Computed properties of NaLiReI6 (P312)

This crystal was built from Li2ReBr6 (P-31m; itself a constructed crystal) by replacing Br by I, then replacing 50% of the Li by Na in an ordered pattern.

Structure relaxed by r2SCAN+rVV10 in our DFT code. Also run on that structure: the hybrid HSE06 (Quantum ESPRESSO).

Computing times, on virtual CPUs of a shared Intel Xeon server
Method | k-points | One run
r2SCAN+rVV10 (our DFT code) | 4×4×4 | 3 min on 2 CPUs
r2SCAN+rVV10 (VASP) | 4×4×4 | not given
r2SCAN (VASP) | 4×4×4 | not given
HSE06 (Quantum ESPRESSO) | 2×2×2 | not given
One run is the wall time to compute the 9-atom cell from scratch, at fixed geometry with those k-points, plus any analysis of its bands, orbitals and charges, which differs between methods.

Spin-orbit coupling is left out of the properties listed below, though the crystal holds I and Re. The formation energy's elemental references include the I2 molecule. Bulk NaLiReI6 was computed with parallel spins. At its relaxed geometry under rVV10, the lower of two antiparallel starts ends about 35 meV per magnetic atom lower, so the moment, gap and stability given are not the ground state's.

The crystal is trigonal (P312). Its primitive cell in JSON:
{"lattice_angstrom": [[7.2912, 0.0, 0.0], [-3.6456, 6.3144, 0.0], [0.0, 0.0, 6.845]], "species": ["Na", "Li", "I", "I", "I", "I", "I", "I", "Re"], "fractional": [[0.3333, 0.6667, 0.0], [0.6667, 0.3333, 0.0], [0.3108, 0.0147, 0.2374], [0.7039, 0.0147, 0.7625], [0.9853, 0.2961, 0.2374], [0.9853, 0.6892, 0.7625], [0.7039, 0.6892, 0.2374], [0.3108, 0.2961, 0.7625], [0.0, 0.0, 0.0]]}

At 0 K, rVV10 in our DFT code finds no imaginary vibration at the zone centre. Its r2SCAN+rVV10 energy of mixing from Li2ReI6 and Na2ReI6 in the P-31m structure is +4 meV/atom.

Method | Band gap (eV) | Formation energy (eV/atom) | Spin moment per atom (μB) | Volume per atom (Å³)
r2SCAN+rVV10 | 1.24 | −0.908 | 0.33 | 35.02
HSE06 | 2.25 | n/a | 0.33 | n/a

In r2SCAN+rVV10 the valence edge is mainly I p and Re d; the conduction edge is mainly Re d. LDA in the program GPAW disagrees on the band gap, giving 0.26 eV. Local-orbital PBEsol in the program CP2K disagrees on the band gap, giving 0.52 eV.